Monoclinic La3YTe4F4 from first principles

La3YTe4F4 was modelled from LaSF (R-3m; itself a constructed crystal) by replacing S by Te, then replacing 25% of the La by Y in an ordered pattern.

We optimised the atoms and lattice with plane-wave HSE06 in our DFT code, keeping the symmetry. For comparison we relaxed it with r2SCAN (our DFT code) and the machine-learned potential PET-MAD-S 1.6.

Computing times, on virtual CPUs of a shared Intel Xeon server
Method | k-points | One run
HSE06 (our DFT code) | 4×2×2 | 80 s on 2 CPUs
r2SCAN (our DFT code) | 6×4×3 | 3.5 min on 1 CPU
PET-MAD-S 1.6 | n/a | under 1 s on 1 CPU
One run is the wall time to compute the 12-atom cell from scratch, at fixed geometry with those k-points, plus any analysis of its bands, orbitals and charges, which differs between methods. Semilocal runs correct the energies, forces and stresses of HSE06 (our DFT code) for a coarse k-mesh, and a single run's time leaves them out.

A machine-learned potential finds that this structure, once disturbed, distorts and gains at least 58 meV per atom. Spin-orbit coupling is left out of the properties listed below, though the crystal holds Te. The HSE06 k-mesh is coarse, which can put its gap about 0.05 eV off.

The crystal is monoclinic, P2/m (No. 10), with a = 7.451 Å, b = 4.326 Å, c = 10.519 Å, β = 103.5°. Its sites are F 2m (0.679, 0, 0.0086), 2n (0.164, 1/2, 0.0101); Te 2m (0.101, 0, 0.3057), 2n (0.604, 1/2, 0.3131); Y 1a (0, 0, 0); La 1e (1/2, 1/2, 0), 1f (0, 1/2, 1/2), 1g (1/2, 0, 1/2).

Property | HSE06 | r2SCAN | PET-MAD-S 1.6
Band gap (eV) | 1.28 | 1.08 | n/a
Formation energy (eV/atom) | −2.797 | −2.871 | −2.908
Volume per atom (Å³) | 27.47 | 27.53 | 27.30
Bulk modulus (GPa) | n/a | n/a | 56
Harmonic-mean electron mass (m_e) | n/a | 0.521 | n/a

In HSE06 the gap is indirect. Local-orbital LDA in the program CP2K disagrees on the band gap, giving 0.48 eV. PBEsol in our DFT code disagrees on the band gap, giving 0.60 eV.

At 0 K, HSE06 finds it unstable, with imaginary vibration at the zone centre (down to 107i cm⁻¹).